Relaxed structures: amorphous SiO2/HfO2 with an oxide layer of 75% W and 25% Te

Each slab has the added oxide between SiO2 below and HfO2 above. Learned potentials melted, quenched and relaxed it. DFT then relaxed only its middle, for up to 12 steps.

A slab (Hf24O118Si24Te2W6), relaxed in r2SCAN:
174
Lattice="10.5 0 0 0 10.5 0 0 0 31" pbc="T T F"
O 3.78 10.468 5.398
O 1.109 0.936 5.476
O 9.047 0.356 5.687
O 6.567 9.819 5.657
O 8.426 7.992 5.815
Si 2.573 0.771 6.157
Si 8.095 9.594 6.189
Si 10.237 1.318 6.311
O 10.096 2.97 6.322
O 6.473 6.124 6.314
Si 5.128 10.182 6.322
O 3.135 2.263 6.496
O 8.878 5.301 6.561
Si 7.968 6.648 6.671
O 5.051 3.951 6.841
O 5.435 1.147 7.004
O 4.681 8.892 7.207
Si 4.541 2.48 7.292
Si 9.962 4.317 7.284
Si 5.628 5.337 7.464
O 0.673 5.413 7.563
O 2.347 10.496 7.593
O 8.275 9.634 7.801
O 10.433 0.871 7.866
O 2.32 7.533 7.982
O 4.578 6.407 8.072
O 7.896 7.128 8.24
Si 3.906 7.888 8.221
O 10.276 7.886 8.445
Si 0.96 6.769 8.457
Si 1.273 0.52 8.697
O 9.624 3.639 8.731
O 6.603 4.826 8.663
Si 8.754 8.41 8.753
O 4.354 2.448 8.898
O 1.908 1.773 9.514
O 2.554 4.252 9.731
O 3.988 8.539 9.713
Si 3.133 2.758 9.897
O 0.874 9.995 9.888
O 1.01 6.332 10.011
O 8.419 8.832 10.207
Si 9.536 3.922 10.315
Si 6.904 4.853 10.272
O 8.485 5.127 10.424
Si 1.996 5.308 10.842
O 9.073 2.536 11.026
O 6.662 3.331 10.972
O 6.252 6.179 10.98
O 3.223 6.412 11.04
Si 3.515 7.971 11.173
O 0.307 4.391 11.271
O 3.723 2.658 11.42
O 7.638 0.497 11.502
Si 0.962 9.813 11.5
Si 8.345 9.523 11.633
Si 7.634 2.155 11.682
O 2.175 8.738 11.751
O 9.939 9.536 12.097
O 1.451 0.674 12.226
Si 6.243 7.272 12.205
O 4.82 8.088 12.156
O 2.316 4.658 12.372
O 7.404 8.424 12.41
Si 3.397 3.515 12.769
O 8.655 4.641 13.096
O 7.399 2.216 13.297
Te 10.419 4.544 13.328
O 0.097 2.63 13.361
O 4.632 4.288 13.434
Si 1.33 1.605 13.528
O 6.334 6.355 13.545
O 2.68 2.452 13.772
Si 5.606 5.166 14.356
O 0.988 0.674 14.809
O 6.516 4.032 15.056
W 7.382 2.405 15.171
O 7.866 0.42 15.272
O 5.147 1.54 15.269
O 8.952 2.912 15.506
O 4.926 6.042 15.552
O 9.889 9.082 15.899
O 2.403 4.988 15.985
Te 5.106 7.859 16.075
O 7.006 8.284 16.054
O 2.445 9.122 16.366
W 8.322 9.583 16.386
W 1.615 0.124 16.474
O 7.717 5.66 16.514
O 2.902 1.295 16.76
W 4.985 1.711 17.032
O 6.829 2.124 17.005
O 0.056 5.626 17.247
W 1.826 5.374 17.522
O 4.46 3.27 17.748
O 5.178 7.428 17.812
O 0.584 0.198 17.938
W 8.651 5.579 17.925
O 4.894 0.176 17.96
O 8.486 10.264 18.006
O 2.656 6.846 18.114
O 9.056 3.784 18.284
O 8.998 7.389 18.327
O 2.249 4.219 18.831
O 7.468 5.565 19.371
Hf 4.127 7.363 19.604
Hf 9.811 0.153 19.7
O 3.031 9.112 19.734
O 3.028 1.717 19.808
O 5.534 1.981 19.842
Hf 4.084 3.513 19.846
O 0.345 1.96 19.852
O 4.847 5.425 19.893
O 0.356 8.852 19.862
O 5.521 8.888 19.908
Hf 4.328 0.147 20.129
O 10.298 5.464 20.081
Hf 9.458 3.411 20.2
Hf 9.441 7.435 20.307
O 8.402 1.556 20.379
O 8.449 9.306 20.57
O 2.624 6.937 21.008
Hf 6.503 5.444 21.218
Hf 1.721 8.917 21.329
Hf 1.7 1.848 21.36
Hf 6.758 2.091 21.389
O 2.683 3.774 21.352
O 7.872 3.845 21.379
Hf 1.397 5.376 21.38
Hf 6.742 8.75 21.435
O 7.881 7.008 21.514
O 2.915 0.127 21.721
O 0.315 0.153 21.708
O 5.757 0.188 21.778
O 5.381 3.669 21.78
O 5.373 7.161 21.811
O 0.212 3.594 21.868
O 0.276 7.23 21.9
O 1.383 1.912 23.484
O 6.636 1.913 23.49
O 1.387 5.408 23.482
O 6.636 5.414 23.49
O 1.385 8.91 23.484
O 6.639 8.909 23.488
O 4.111 1.915 23.686
O 9.357 1.913 23.677
O 4.109 5.416 23.684
O 9.359 5.416 23.677
O 4.108 8.917 23.686
O 9.361 8.913 23.678
Hf 5.225 0.165 23.977
Hf 10.474 0.165 23.966
Hf 5.225 3.667 23.975
Hf 10.473 3.664 23.964
Hf 5.223 7.167 23.976
Hf 10.475 7.164 23.965
Hf 2.638 1.914 25.07
Hf 7.89 1.912 25.072
Hf 2.637 5.412 25.07
Hf 7.892 5.414 25.071
Hf 2.635 8.913 25.071
Hf 7.893 8.911 25.072
O 1.345 0.164 25.439
O 6.598 0.163 25.447
O 1.344 3.665 25.438
O 6.597 3.667 25.447
O 1.343 7.164 25.439
O 6.597 7.169 25.446
O 3.784 0.165 25.501
O 9.04 0.163 25.493
O 3.785 3.664 25.498
O 9.038 3.664 25.49
O 3.783 7.165 25.499
O 9.04 7.162 25.495

A slab (Hf24O118Si24Te2W6), relaxed in r2SCAN:
174
Lattice="10.5 0 0 0 10.5 0 0 0 31" pbc="T T F"
O 0.8 4.905 5.49
O 2.121 7.28 5.474
O 0.813 2.128 5.836
O 10.127 7.461 5.845
O 3.674 9.359 5.779
O 4.831 1.484 5.884
O 3.021 3.514 5.951
Si 0.868 6.426 6.058
O 6.137 9.443 6.115
Si 1.425 3.586 6.239
O 0.05 10.174 6.248
Si 3.241 7.932 6.446
Si 4.831 10.38 6.358
Si 4.372 2.923 6.639
O 5.405 4.219 6.624
O 4.287 6.705 6.631
Si 9.913 8.779 6.799
O 6.742 6.724 6.867
Si 0.687 0.964 6.985
O 8.355 8.876 7.029
Si 6.857 8.357 7.111
Si 5.452 5.758 7.237
O 2.126 0.716 7.728
O 1.055 6.288 7.677
O 1.073 3.748 7.814
O 2.691 8.242 7.964
O 4.603 10.493 7.95
O 10.264 1.556 8.209
O 4.023 2.496 8.182
O 0.096 8.623 8.261
Si 3.498 0.993 8.581
Si 1.317 7.613 8.567
O 6.269 8.581 8.597
O 5.309 5.519 8.844
Si 0.381 2.865 8.968
O 9.609 3.441 9.825
O 1.53 2.579 10.074
O 1.298 7.214 10.09
O 3.534 0.636 10.179
Si 6.521 8.607 10.176
Si 5.018 6.007 10.341
O 8.015 8.056 10.538
O 3.453 5.754 10.656
O 5.401 7.552 10.715
O 6.425 10.103 10.844
O 8.172 1.631 11.255
Si 9.098 2.978 11.314
O 5.854 5.024 11.313
O 2.144 9.308 11.365
Si 1.327 7.939 11.523
Si 3.01 0.132 11.643
Si 1.464 2.694 11.703
Si 7.394 0.364 11.935
O 10.358 8.375 11.921
O 8.413 4.259 12.018
Si 8.775 8.223 11.971
Si 2.83 5.523 12.139
O 10.424 2.589 12.17
O 2.064 4.108 12.181
O 2.243 1.411 12.284
O 1.903 6.794 12.509
O 8.299 9.663 12.558
O 8.483 6.887 12.817
Si 5.49 4.747 12.868
O 3.975 10.143 12.886
O 5.367 3.149 13.076
O 6.619 0.96 13.211
Si 8.269 5.343 13.226
O 4.084 5.499 13.167
O 6.721 5.298 13.753
O 9.264 4.918 14.405
Si 3.681 9.68 14.432
Te 5.818 1.998 14.558
O 2.414 8.66 14.629
O 3.117 0.605 15.175
O 1.625 4.304 15.219
O 5.034 9.241 15.181
O 7.02 3.294 15.401
O 4.513 4.24 15.497
O 0.346 6.754 15.603
O 7.294 0.904 15.714
O 6.059 6.795 15.779
Hf 10.1 4.847 16.132
O 2.99 6.462 16.119
W 1.726 7.712 16.216
O 9.589 2.849 16.369
W 2.924 4.382 16.418
O 10.422 9.245 16.45
Hf 6.242 4.983 16.626
O 7.561 9.045 16.733
W 8.071 2.009 16.89
O 2.844 2.588 16.887
Te 5.786 8.242 16.911
W 2.899 0.661 17.024
O 2.669 9.368 16.989
O 8.361 5.285 17.123
O 1.502 4.885 17.677
W 9.187 9.268 17.674
O 4.577 4.946 17.771
O 4.457 0.71 17.868
O 6.924 2.904 17.872
O 8.76 0.645 17.957
O 1.346 7.445 17.963
O 1.395 0.783 18.13
O 9.052 7.618 18.236
O 6.357 6.761 18.334
Hf 8.414 5.82 19.232
O 9.645 4.183 19.287
O 10.34 9.503 19.428
Hf 1.596 6.001 19.491
O 3.343 7.058 19.478
O 6.307 9.816 19.564
O 3.14 4.582 19.75
O 6.719 4.728 19.733
Hf 4.912 5.747 19.707
O 2.997 9.707 19.749
W 1.276 0.298 20.003
Hf 4.721 0.429 19.953
O 10.211 6.465 20.077
O 2.729 1.525 20.399
O 0.223 1.592 20.511
O 5.128 2.198 20.735
O 8.086 7.343 20.706
O 8.245 2.192 20.994
Hf 9.857 3.413 21.07
O 5.166 7.312 21.12
Hf 3.211 3.329 21.215
Hf 6.756 3.36 21.218
Hf 10.006 8.205 21.163
Hf 3.306 8.254 21.152
Hf 6.729 8.704 21.176
O 1.532 7.353 21.273
O 1.339 4.225 21.546
O 4.848 4.59 21.647
O 1.234 9.872 21.617
O 8.387 4.68 21.72
O 8.48 9.613 21.722
O 4.799 9.854 21.692
O 3.125 3.354 23.304
O 6.622 3.356 23.306
O 10.124 3.351 23.308
O 3.124 8.602 23.32
O 6.623 8.604 23.32
O 10.123 8.6 23.319
O 3.125 0.629 23.507
O 6.627 0.629 23.51
O 10.125 0.623 23.512
O 3.124 5.881 23.505
O 6.63 5.881 23.51
O 10.127 5.879 23.506
Hf 1.375 4.766 23.79
Hf 4.875 4.769 23.79
Hf 8.377 4.766 23.793
Hf 1.376 10.014 23.803
Hf 4.875 10.016 23.803
Hf 8.374 10.014 23.805
Hf 3.126 2.105 24.889
Hf 6.626 2.104 24.891
Hf 10.126 2.1 24.892
Hf 3.126 7.347 24.899
Hf 6.627 7.349 24.901
Hf 10.127 7.347 24.899
O 1.376 0.956 25.322
O 4.876 0.957 25.32
O 8.376 0.955 25.325
O 1.378 3.395 25.261
O 4.872 3.397 25.261
O 8.371 3.393 25.263
O 1.375 6.2 25.321
O 4.875 6.202 25.319
O 8.381 6.2 25.324
O 1.376 8.642 25.275
O 4.874 8.642 25.275
O 8.371 8.641 25.277

A slab (Hf24O118Si24Te2W6), relaxed in r2SCAN:
174
Lattice="10.5 0 0 0 10.5 0 0 0 31" pbc="T T F"
O 8.537 1.519 5.459
O 7.627 9.33 5.495
O 7.318 6.586 5.561
O 8.149 4.062 5.734
O 9.685 7.836 5.691
O 0.241 3.421 5.801
O 1.026 5.926 5.965
Si 9.214 2.897 6.118
O 5.529 4.662 6.105
Si 8.112 7.9 6.125
Si 7.677 0.293 6.189
Si 7.079 5.138 6.295
O 2.837 4.144 6.353
Si 0.442 7.311 6.543
O 6.146 0.677 6.623
Si 1.261 4.443 6.602
O 1.574 8.473 6.809
Si 4.309 4.074 7.031
O 4.557 2.524 7.343
O 8.451 0.153 7.607
O 9.367 2.627 7.716
O 7.882 7.853 7.746
Si 5.653 1.527 7.942
O 7.405 5.312 7.887
O 10.353 6.924 7.994
O 3.285 7.091 8.107
O 0.984 4.418 8.222
Si 2.449 8.462 8.193
Si 8.473 1.536 8.476
O 7.002 2.208 8.545
O 4.376 4.827 8.466
O 3.362 9.729 8.541
Si 7.291 6.694 8.735
O 5.745 7.101 8.883
Si 4.351 6.326 9.042
O 5.144 0.786 9.241
Si 10.477 7.615 9.421
O 1.405 8.387 9.448
O 9.314 8.689 9.639
Si 0.629 4.821 9.766
O 9.107 0.917 9.884
Si 4.046 10.368 9.917
O 10.445 6.234 10.237
O 7.82 6.364 10.212
O 10.247 3.694 10.517
O 2.048 5.04 10.493
O 3.998 6.562 10.614
Si 9.113 9.953 10.631
O 2.934 0.75 10.7
O 4.916 9.441 10.964
O 7.627 9.824 11.266
Si 2.692 6.166 11.482
O 10.333 9.578 11.667
O 0.598 1.643 11.847
Si 7.59 6.413 11.816
Si 6.262 9.184 11.866
O 6.158 2.492 11.979
Si 10.299 3.05 12.018
O 1.864 7.537 11.953
Si 2.124 1.131 12.063
O 6.517 7.596 12.096
O 9.104 6.758 12.385
O 7.152 5.022 12.496
Si 1.063 8.895 12.508
O 8.834 2.926 12.669
O 2.837 2.41 12.807
O 3.057 5.246 12.754
O 2.037 10.165 12.816
O 0.745 3.991 12.992
W 6.973 3.251 13.246
O 6.071 9.85 13.338
Si 2.348 3.896 13.363
O 0.33 8.322 13.867
Te 9.901 6.677 14.095
O 5.573 3.81 14.312
O 7.069 1.604 14.377
Si 6.74 0.065 14.617
O 8.31 7.269 14.8
O 2.68 4.094 14.917
O 8.112 9.857 15.184
O 8.157 3.785 15.318
O 3.706 1.772 15.519
O 2.881 9.579 15.458
Hf 4.327 3.784 15.95
O 5.697 10.28 15.878
W 3.908 0.182 16.247
W 8.429 8.51 16.436
O 10.088 8.05 16.537
W 7.671 3.048 16.836
O 5.353 5.393 16.765
O 5.923 2.693 16.871
O 0.485 3.034 16.851
O 7.174 7.276 16.995
O 1.236 5.706 17.15
O 8.487 1.536 17.364
O 3.249 4.051 17.749
O 4.432 7.764 17.823
O 3.287 0.387 17.921
W 1.314 4.101 17.896
W 5.706 6.634 18.037
O 8.299 9.424 17.992
O 7.965 4.257 18.143
Te 1.821 7.621 18.605
Hf 8.748 0.648 19.293
O 0.159 4.568 19.313
O 0.111 7.208 19.269
O 2.074 2.819 19.48
O 5.166 5.541 19.499
O 6.845 7.328 19.473
O 5.005 9.764 19.681
O 9.975 2.193 19.767
O 4.634 2.494 19.837
O 2.351 6.141 19.75
O 10.136 9.72 19.759
Hf 3.721 0.674 19.892
O 2.247 8.884 20.013
O 7.477 2.098 20.062
Hf 8.742 3.893 20.058
Hf 3.496 4.271 20.07
Hf 8.785 8.027 20.171
O 8.901 5.953 20.473
O 7.746 9.899 20.521
Hf 0.498 5.818 21.045
O 2.199 0.779 21.224
Hf 0.911 2.478 21.223
Hf 5.999 2.602 21.321
O 7.206 4.264 21.34
Hf 6.368 6.163 21.31
Hf 6.013 9.294 21.304
Hf 0.859 9.684 21.341
O 1.992 4.333 21.453
O 4.735 4.247 21.739
O 4.924 7.605 21.747
O 10.346 7.808 21.725
O 5.058 0.722 21.752
O 10.009 4.047 21.76
O 7.521 7.756 21.79
O 10.205 0.776 21.863
O 0.8 2.467 23.435
O 6.047 2.472 23.415
O 0.798 5.971 23.438
O 6.045 5.976 23.417
O 0.799 9.474 23.437
O 6.045 9.482 23.413
O 3.518 2.474 23.619
O 8.772 2.469 23.623
O 3.516 5.975 23.615
O 8.773 5.972 23.625
O 3.516 9.475 23.616
O 8.772 9.471 23.621
Hf 4.635 0.725 23.897
Hf 9.89 0.72 23.917
Hf 4.634 4.225 23.898
Hf 9.887 4.22 23.92
Hf 4.633 7.726 23.896
Hf 9.888 7.723 23.92
Hf 2.054 2.471 25.017
Hf 7.295 2.47 25.003
Hf 2.055 5.973 25.018
Hf 7.296 5.973 25.004
Hf 2.054 9.473 25.018
Hf 7.296 9.474 25.002
O 0.759 0.724 25.395
O 3.204 0.722 25.435
O 6.003 0.729 25.374
O 8.445 0.719 25.436
O 0.758 4.222 25.394
O 3.202 4.224 25.433
O 6.002 4.227 25.371
O 8.442 4.22 25.435
O 0.759 7.724 25.395
O 3.203 7.723 25.434
O 6.003 7.732 25.367
O 8.443 7.723 25.437

A slab (Hf24O118Si24Te2W6), relaxed in r2SCAN:
174
Lattice="10.5 0 0 0 10.5 0 0 0 30" pbc="T T F"
O 0.289 7.352 5.025
O 8.168 8.371 5.024
O 7.539 0.433 5.184
O 8.546 5.795 5.233
O 2.95 8.216 5.23
O 5.524 9.154 5.155
O 7.878 3.098 5.559
Si 9.219 7.242 5.558
Si 7.068 9.426 5.625
O 3.415 0.221 5.886
O 10.325 4.081 5.93
Si 4.06 9.236 5.885
O 9.895 1.526 5.952
Si 1.636 7.568 5.952
Si 8.265 1.59 6.061
O 1.94 2.366 6.079
Si 8.732 4.411 6.052
Si 0.412 2.685 6.495
O 2.099 6.208 6.724
Si 2.875 1.327 6.93
O 1.203 8.597 7.141
O 9.375 7.399 7.176
O 7.112 9.356 7.257
O 4.313 8.902 7.436
O 7.849 1.303 7.639
O 4.19 2.051 7.575
O 8.316 4.594 7.596
Si 10.303 8.498 7.939
O 9.588 9.929 7.889
O 1.874 0.763 8.12
O 0.317 2.795 8.124
O 5.764 4.244 8.125
O 3.12 4.274 8.15
Si 2.657 5.803 8.199
Si 8.041 10.284 8.225
Si 4.426 3.384 8.478
O 3.954 6.67 8.655
Si 7.238 4.404 8.765
Si 4.234 8.244 8.866
Si 0.996 1.737 9.179
O 1.502 6.001 9.291
O 10.442 8.064 9.483
O 7.559 3.141 9.731
O 7.314 5.711 9.732
O 7.906 10.413 9.82
O 4.617 2.738 9.947
O 5.492 8.547 9.88
O 3.169 8.998 9.881
O 10.463 0.803 10.024
O 1.786 2.637 10.294
Si 0.518 6.78 10.28
O 9.825 5.761 10.672
Si 9.107 0.425 10.832
Si 4.411 9.215 10.971
Si 8.255 5.795 11.053
O 4.742 0.268 11.277
Si 4.779 1.904 11.337
Si 7.603 2.948 11.346
O 2.969 4.85 11.434
O 8.665 1.763 11.638
Si 2.337 3.336 11.683
O 7.92 7.216 11.749
O 1.191 7.302 11.66
O 9.264 9.66 11.827
O 6.189 2.423 11.939
O 7.957 4.44 11.941
O 3.541 2.388 12.238
Te 4.316 6.126 12.236
O 4.196 8.183 12.213
Si 8.585 8.423 12.622
O 1.204 3.367 12.83
Si 0.776 7.222 13.231
O 9.769 7.742 13.481
O 7.389 8.952 13.571
O 0.901 5.722 13.736
O 3.831 6.011 13.931
O 1.755 8.207 14.07
O 2.264 0.525 14.583
W 0.837 4.032 14.604
O 9.948 2.896 14.839
O 6.093 0.431 15.271
W 2.197 9.491 15.327
W 7.193 9.563 15.347
O 2.321 3.512 15.42
O 8.891 10.293 15.35
O 6.175 8.167 15.924
O 3.784 9.216 16.044
O 5.209 4.385 16.137
O 0.129 4.981 16.051
O 8.021 4.932 16.374
O 0.96 9.605 16.616
O 4.272 1.92 16.698
O 8.855 7.911 16.674
O 0.87 2.064 16.844
Hf 9.443 2.841 16.919
O 7.269 2.668 17.113
W 2.587 2.356 17.291
W 6.461 4.55 17.259
Hf 9.466 6.162 17.317
Hf 9.507 9.733 17.285
O 7.375 10.082 17.317
Hf 6 1.103 17.406
Hf 4.837 7.991 17.508
O 3.104 7.228 17.701
O 6.053 6.284 17.914
O 0.596 7.053 17.979
O 9.398 1.216 18.123
O 4.968 9.918 18.302
O 2.666 3.721 18.42
O 9.897 4.078 18.365
O 2.624 1.008 18.468
O 6.052 4.007 19.037
O 8.397 5.912 19.073
W 1.891 7.393 19.229
O 9.655 9.434 19.215
O 6.043 1.354 19.464
O 5.204 7.861 19.643
O 2.391 9.077 19.603
O 2.687 5.964 19.941
Hf 6.535 6.267 20.081
Te 5.806 9.753 20.067
Hf 9.659 1.01 20.24
O 1.061 2.128 20.314
Hf 9.343 4.395 20.287
O 8.538 2.626 20.428
Hf 2.412 0.598 20.475
Hf 2.524 3.987 20.513
O 0.503 7.364 20.489
O 3.802 2.327 20.659
Hf 5.728 2.977 20.785
O 7.631 7.685 20.796
Hf 9.408 8.467 20.937
O 0.687 4.659 21.092
O 4.525 4.667 21.078
O 4.274 10.22 21.071
O 8.251 10.298 21.131
O 7.495 4.817 21.165
O 0.635 10.234 21.156
O 2.526 1.184 22.748
O 6.023 1.181 22.747
O 9.526 1.179 22.746
O 2.519 6.433 22.742
O 6.026 6.43 22.744
O 9.528 6.429 22.744
O 2.524 3.906 22.938
O 6.026 3.904 22.938
O 9.525 3.901 22.933
O 2.526 9.158 22.939
O 6.025 9.154 22.936
O 9.526 9.154 22.935
Hf 0.774 5.024 23.226
Hf 4.275 5.022 23.226
Hf 7.777 5.021 23.227
Hf 0.776 10.274 23.229
Hf 4.276 10.275 23.23
Hf 7.776 10.272 23.229
Hf 2.525 2.439 24.331
Hf 6.025 2.437 24.329
Hf 9.525 2.437 24.328
Hf 2.524 7.686 24.327
Hf 6.025 7.687 24.326
Hf 9.525 7.686 24.327
O 0.775 1.146 24.702
O 4.276 1.147 24.703
O 7.775 1.145 24.698
O 0.775 6.395 24.7
O 4.271 6.397 24.693
O 7.777 6.395 24.696
O 0.773 3.588 24.756
O 4.274 3.588 24.756
O 7.777 3.587 24.756
O 0.774 8.837 24.756
O 4.276 8.837 24.756
O 7.774 8.836 24.755

A slab (Hf24O118Si24Te2W6), relaxed in r2SCAN:
174
Lattice="10.5 0 0 0 10.5 0 0 0 31" pbc="T T F"
O 8.62 4.161 5.404
O 5.714 4.137 5.596
O 0.747 5.16 5.561
O 2.702 7.331 5.689
O 5.277 7.773 5.875
O 3.892 2.138 6.023
O 7.341 6.293 6.013
Si 7.195 4.681 6.074
Si 10.064 4.243 6.223
O 3.81 9.864 6.201
O 3.202 4.806 6.312
Si 2.022 5.938 6.278
Si 4.367 3.67 6.446
Si 3.845 8.242 6.443
O 0.061 2.708 6.572
Si 6.628 7.547 6.729
O 7.486 8.92 6.661
O 9.301 0.423 6.842
Si 3.911 0.792 6.981
Si 8.727 9.537 7.493
O 7.202 4.192 7.612
O 9.757 8.275 7.575
Si 9.943 1.676 7.696
O 9.688 4.899 7.674
O 1.394 6.51 7.661
O 2.667 0.768 7.992
O 5.21 1.019 7.977
O 4.679 3.568 8.036
O 3.847 7.892 8.047
O 6.277 7.185 8.296
Si 0.535 7.675 8.381
Si 8.517 4.153 8.531
O 8.979 2.593 8.648
O 1.433 8.998 8.625
O 0.371 0.977 8.828
O 8.257 10.079 8.943
Si 1.675 0.043 9.029
Si 5.148 2.332 8.964
Si 4.896 7.31 9.154
O 6.482 2.73 9.786
O 8.248 5.037 9.801
O 4.27 5.978 9.824
O -0.001 7.04 9.762
O 4.098 1.858 10.098
O 4.945 8.322 10.373
O 2.204 0.193 10.576
Si 8.274 10.287 10.559
O 1.865 5.611 10.94
O 8.16 1.302 11.109
O 6.966 9.597 11.129
Si 3.466 5.602 11.178
Si 0.486 6.412 11.164
Si 3.508 0.911 11.262
Si 7.062 2.47 11.295
O 9.567 9.608 11.284
Si 8.341 5.128 11.387
O 4.049 4.185 11.598
Si 5.545 9.105 11.631
O 9.883 5.399 11.775
O 7.356 6.328 11.802
O 4.477 10.275 11.885
O 7.872 3.707 11.957
O 0.568 7.658 12.206
O 5.793 2.278 12.266
O 3.642 6.649 12.427
O 3.248 1.919 12.537
Si 9.909 8.727 12.611
Si 4.436 3.075 12.723
O 5.89 8.196 12.937
Si 7.197 7.225 13.156
O 8.584 8.078 13.261
O 0.101 9.608 13.798
O 4.622 3.817 14.114
O 7.116 0.762 14.166
W 3.175 7.085 14.19
Te 0.803 0.752 14.345
O 9.641 1.604 14.266
O 6.949 6.232 14.375
O 3.026 8.788 14.387
O 1.653 6.391 14.685
O 7.301 3.385 15.072
W 7.952 1.747 15.277
Hf 5.85 4.916 15.382
O 4.342 6.404 15.386
O 0.936 0.366 16.152
O 8.838 9.788 16.285
O 9.506 2.479 16.625
O 7.183 1.149 16.822
O 4.93 3.462 16.791
O 5.529 9.597 16.767
O 0.178 7.805 16.98
O 6.407 5.495 17.215
O 10.342 4.966 17.333
Te 1.223 6.283 17.282
W 7.398 9.702 17.419
O 2.86 9.305 17.476
Hf 0.057 9.691 17.547
O 7.288 7.942 17.673
O 2.367 3.464 17.793
O 4.138 1.202 18.006
W 3.996 3.084 18.215
W 10.001 3.217 18.152
W 4.348 9.816 18.164
Hf 6.298 6.465 18.848
O 8.798 10.02 18.754
O 0.341 1.795 18.878
O 8.439 3.118 19.009
O 4.746 8 18.999
O 6.405 10.217 19.003
O 4.545 4.798 19.075
O 1.25 6.57 19.117
O 0.876 9.445 19.301
O 0.462 4.096 19.768
O 7.499 5.237 20.058
O 3.951 10.156 20.076
O 4.108 2.624 20.216
O 7.517 8.004 20.249
Hf 7.704 10.071 20.651
Hf 1.033 5.699 20.873
O 9.174 1.404 21.002
Hf 7.718 3.046 20.98
Hf 4.221 8.092 21.032
O 6.469 1.333 21.064
Hf 0.431 2.494 21.071
Hf 4.222 4.755 21.06
O 2.962 6.416 21.101
O 5.488 6.464 21.09
Hf 0.802 9.827 21.137
O 1.784 1.072 21.281
Hf 4.509 1.048 21.364
O 9.856 6.556 21.373
Hf 7.936 6.586 21.465
O 2.242 4.036 21.673
O 5.786 9.403 21.729
O 9.39 9.357 21.703
O 5.96 3.889 21.753
O 9.385 3.871 21.764
O 2.458 8.955 21.764
O 0.67 2.544 23.322
O 4.168 2.55 23.319
O 7.676 2.544 23.321
O 0.673 7.793 23.329
O 4.172 7.798 23.327
O 7.681 7.793 23.33
O 0.671 5.072 23.522
O 4.173 5.076 23.515
O 7.673 5.073 23.519
O 0.668 10.321 23.525
O 4.17 10.323 23.519
O 7.673 10.32 23.523
Hf 2.422 3.961 23.803
Hf 5.921 3.962 23.802
Hf 9.422 3.959 23.807
Hf 2.419 9.21 23.812
Hf 5.92 9.211 23.811
Hf 9.422 9.208 23.816
Hf 0.669 1.299 24.91
Hf 4.169 1.299 24.904
Hf 7.671 1.296 24.908
Hf 0.672 6.544 24.914
Hf 4.174 6.546 24.909
Hf 7.675 6.543 24.913
O 2.42 0.153 25.334
O 5.918 0.153 25.332
O 9.419 0.151 25.338
O 2.419 2.594 25.278
O 5.918 2.593 25.273
O 9.42 2.592 25.283
O 2.426 5.399 25.331
O 5.922 5.399 25.33
O 9.421 5.398 25.335
O 2.421 7.842 25.286
O 5.923 7.841 25.283
O 9.425 7.84 25.292
